Relaxed structures: I4/mmm Hf3Te2(001) on Pm-3m Ti3InN(100)

5 cells of Hf3Te2(001) on 4 of Ti3InN(100), with [120] along [010]; the film is strained by +1.6% and +1.6% in the plane and −0.8% along its normal. The learned potential PET-MAD placed the film on the substrate, for up to three pairs of terminations. DFT then relaxed up to 6 Å on each side of the interface, with the rest of the substrate held and the rest of the film rigid, and the same atoms of each slab alone.

The interface (30 Hf, 12 In, 12 N, 20 Te and 36 Ti atoms), relaxed in r2SCAN+rVV10:
110
Lattice="8.3571 0 0 0 8.3571 0 0 0 43.2" pbc="T T F"
In 4.177 4.176 7.609
In 8.356 4.176 7.609
In 4.177 8.355 7.609
In 8.356 8.355 7.609
Ti 2.088 2.089 7.798
Ti 6.267 2.089 7.798
Ti 2.088 6.268 7.798
Ti 6.267 6.268 7.798
Ti 2.091 0.002 9.73
Ti 6.269 0.002 9.73
Ti 4.174 2.088 9.727
Ti 8.352 2.088 9.727
Ti 2.091 4.18 9.73
Ti 6.269 4.18 9.73
Ti 4.174 6.267 9.727
Ti 8.352 6.267 9.727
N 2.086 2.091 9.85
N 6.265 2.091 9.85
N 2.086 6.269 9.85
N 6.265 6.269 9.85
In 0.001 0.003 11.876
In 4.18 0.003 11.876
Ti 2.092 2.092 11.887
Ti 6.271 2.092 11.887
In 0.001 4.181 11.876
In 4.18 4.181 11.876
Ti 2.092 6.27 11.887
Ti 6.271 6.27 11.887
Ti 2.181 0.014 13.984
Ti 6.181 0.001 13.988
Ti 8.35 2.006 14.008
N 2.08 2.103 13.981
N 6.258 2.094 13.979
Ti 4.168 2.208 13.981
Ti 1.988 4.19 13.997
Ti 6.366 4.179 13.979
Ti 4.178 6.178 13.976
N 2.09 6.28 13.978
N 6.271 6.274 13.969
Ti 0.003 6.365 13.984
In 4.21 0.005 16.06
In 8.352 0.017 16.084
Ti 2.202 2.087 16.096
Ti 6.184 2.185 16.089
In 0.012 4.176 16.116
In 4.158 4.246 16.112
Ti 6.304 6.226 16.067
Ti 2.091 6.353 16.096
N 6.33 6.476 18.007
N 6.343 2.245 18.134
N 2.197 6.338 18.134
Ti 5.999 0.181 18.233
Ti 0.116 1.811 18.188
N 2.184 2.166 18.207
Ti 1.752 4.28 18.312
Ti 2.64 0.083 18.425
Ti 4.279 5.964 18.435
Ti 4.234 2.696 18.495
Ti 0.077 6.751 18.479
Ti 6.777 4.249 18.553
Te 4.714 1.007 20.64
Te 8.072 2.816 20.705
Te 3.144 4.461 20.669
Te 1.338 7.79 20.736
Te 6.392 6.067 20.78
Hf 7.209 0.283 21.918
Hf 0.598 5.267 21.945
Hf 2.239 1.939 21.967
Hf 5.575 3.528 21.967
Hf 3.865 6.927 21.954
Hf 4.721 1.084 23.639
Hf 3.042 4.397 23.649
Hf 8.102 2.747 23.66
Hf 6.415 6.09 23.666
Hf 1.382 7.791 23.656
Hf 7.24 0.243 25.337
Hf 2.226 1.914 25.337
Hf 5.569 3.586 25.337
Hf 0.555 5.257 25.337
Hf 3.898 6.928 25.337
Te 4.731 1.077 26.637
Te 8.073 2.748 26.637
Te 3.059 4.42 26.637
Te 6.402 6.091 26.637
Te 1.388 7.763 26.637
Te 7.237 0.241 29.718
Te 2.223 1.912 29.718
Te 5.566 3.584 29.718
Te 0.552 5.255 29.718
Te 3.894 6.926 29.718
Hf 4.734 1.077 31.019
Hf 8.077 2.748 31.019
Hf 3.062 4.42 31.019
Hf 6.405 6.091 31.019
Hf 1.391 7.763 31.019
Hf 7.242 0.24 32.697
Hf 2.228 1.912 32.697
Hf 5.57 3.583 32.697
Hf 0.556 5.255 32.697
Hf 3.899 6.926 32.697
Hf 4.735 1.077 34.363
Hf 8.078 2.748 34.363
Hf 3.064 4.42 34.363
Hf 6.407 6.091 34.363
Hf 1.393 7.763 34.363
Te 7.243 0.24 35.668
Te 2.229 1.911 35.668
Te 5.572 3.583 35.668
Te 0.557 5.254 35.668
Te 3.9 6.925 35.668

The strained slab of I4/mmm Hf3Te2(001) alone (30 Hf and 20 Te atoms), relaxed in r2SCAN+rVV10:
50
Lattice="8.3571 0 0 0 8.3571 0 0 0 28" pbc="T T F"
Te 4.65 1.194 6.476
Te 7.992 2.865 6.476
Te 2.978 4.537 6.476
Te 6.321 6.208 6.476
Te 1.307 7.879 6.476
Hf 7.157 0.358 7.787
Hf 2.143 2.029 7.787
Hf 5.485 3.701 7.787
Hf 0.471 5.372 7.787
Hf 3.814 7.043 7.787
Hf 4.649 1.193 9.465
Hf 7.992 2.865 9.465
Hf 2.978 4.536 9.465
Hf 6.321 6.207 9.465
Hf 1.306 7.879 9.465
Hf 7.156 0.358 11.159
Hf 2.142 2.03 11.159
Hf 5.485 3.701 11.159
Hf 0.471 5.372 11.159
Hf 3.814 7.044 11.159
Te 4.646 1.192 12.459
Te 7.989 2.863 12.459
Te 2.975 4.535 12.459
Te 6.318 6.206 12.459
Te 1.304 7.878 12.459
Te 7.153 0.356 15.541
Te 2.139 2.027 15.541
Te 5.482 3.699 15.541
Te 0.468 5.37 15.541
Te 3.811 7.042 15.541
Hf 4.65 1.192 16.842
Hf 7.993 2.864 16.842
Hf 2.978 4.535 16.842
Hf 6.321 6.206 16.842
Hf 1.307 7.878 16.842
Hf 7.158 0.356 18.519
Hf 2.144 2.027 18.519
Hf 5.486 3.698 18.519
Hf 0.472 5.37 18.519
Hf 3.815 7.041 18.519
Hf 4.651 1.192 20.185
Hf 7.994 2.864 20.185
Hf 2.98 4.535 20.185
Hf 6.323 6.206 20.185
Hf 1.308 7.878 20.185
Te 7.159 0.355 21.491
Te 2.145 2.026 21.491
Te 5.488 3.698 21.491
Te 0.473 5.369 21.491
Te 3.816 7.04 21.491

The interface (30 Hf, 12 In, 12 N, 20 Te and 36 Ti atoms), relaxed in r2SCAN+rVV10:
110
Lattice="8.3571 0 0 0 8.3571 0 0 0 43.2" pbc="T T F"
N 2.089 2.086 7.56
N 6.268 2.086 7.56
N 2.089 6.265 7.56
N 6.268 6.265 7.56
Ti 4.175 2.089 7.813
Ti 8.354 2.089 7.813
Ti 2.086 4.175 7.815
Ti 6.264 4.175 7.815
Ti 4.175 6.267 7.813
Ti 8.354 6.267 7.813
Ti 2.086 8.354 7.815
Ti 6.264 8.354 7.815
In 4.176 0.002 9.803
In 8.354 0.002 9.803
Ti 2.086 2.091 9.789
Ti 6.265 2.091 9.789
In 4.176 4.18 9.803
In 8.354 4.18 9.803
Ti 2.086 6.269 9.789
Ti 6.265 6.269 9.789
Ti 2.089 0.003 11.87
Ti 6.267 0.003 11.87
N 2.084 2.092 11.894
Ti 4.171 2.086 11.869
N 6.262 2.092 11.894
Ti 8.35 2.086 11.869
Ti 2.089 4.182 11.87
Ti 6.267 4.182 11.87
N 2.084 6.27 11.894
Ti 4.171 6.265 11.869
N 6.262 6.27 11.894
Ti 8.35 6.265 11.869
Ti 2.087 2.088 13.94
Ti 6.265 2.088 13.993
In 4.178 4.188 13.958
In 8.345 4.18 13.958
Ti 2.087 6.266 13.993
Ti 6.265 6.267 13.966
In 8.352 8.346 13.958
In 4.187 8.354 13.958
Ti 8.348 2.042 16.014
N 2.087 2.088 15.989
Ti 4.185 2.135 16.014
Ti 2.041 4.185 16.015
N 6.266 6.267 16.042
Ti 2.135 8.348 16.014
Ti 6.252 0.003 16.057
N 6.266 2.089 16.115
Ti 6.279 4.173 16.055
Ti 0.003 6.281 16.056
N 2.087 6.267 16.115
Ti 4.173 6.253 16.056
Ti 2.09 2.093 17.999
In 8.338 4.1 18.048
Ti 6.267 6.275 18.044
In 0.08 8.342 18.049
In 4.189 0.077 18.052
In 4.103 4.192 18.05
Ti 6.266 2.083 18.224
Ti 2.088 6.263 18.224
Te 7.048 0.411 20.712
Te 5.484 3.742 20.714
Te 0.423 5.474 20.714
Te 3.753 7.038 20.713
Te 2.087 2.076 20.757
Hf 4.577 1.236 22.028
Hf 7.955 2.918 22.029
Hf 2.929 4.566 22.028
Hf 6.266 6.256 22.018
Hf 1.246 7.945 22.029
Hf 7.093 0.422 23.691
Hf 2.088 2.078 23.708
Hf 5.439 3.732 23.691
Hf 0.433 5.429 23.691
Hf 3.743 7.083 23.691
Hf 4.595 1.242 25.369
Hf 7.938 2.913 25.369
Hf 2.924 4.584 25.369
Hf 6.266 6.256 25.369
Hf 1.252 7.927 25.369
Te 7.099 0.404 26.67
Te 2.085 2.075 26.67
Te 5.428 3.747 26.67
Te 0.413 5.418 26.67
Te 3.756 7.09 26.67
Te 4.592 1.239 29.751
Te 7.935 2.911 29.751
Te 2.92 4.582 29.751
Te 6.263 6.254 29.751
Te 1.249 7.925 29.751
Hf 7.103 0.404 31.052
Hf 2.088 2.076 31.052
Hf 5.431 3.747 31.052
Hf 0.417 5.418 31.052
Hf 3.76 7.09 31.052
Hf 4.596 1.239 32.729
Hf 7.939 2.911 32.729
Hf 2.925 4.582 32.729
Hf 6.268 6.253 32.729
Hf 1.253 7.925 32.729
Hf 7.104 0.404 34.395
Hf 2.09 2.076 34.395
Hf 5.433 3.747 34.395
Hf 0.418 5.418 34.395
Hf 3.761 7.09 34.395
Te 4.598 1.238 35.701
Te 7.94 2.91 35.701
Te 2.926 4.581 35.701
Te 6.269 6.253 35.701
Te 1.255 7.924 35.701
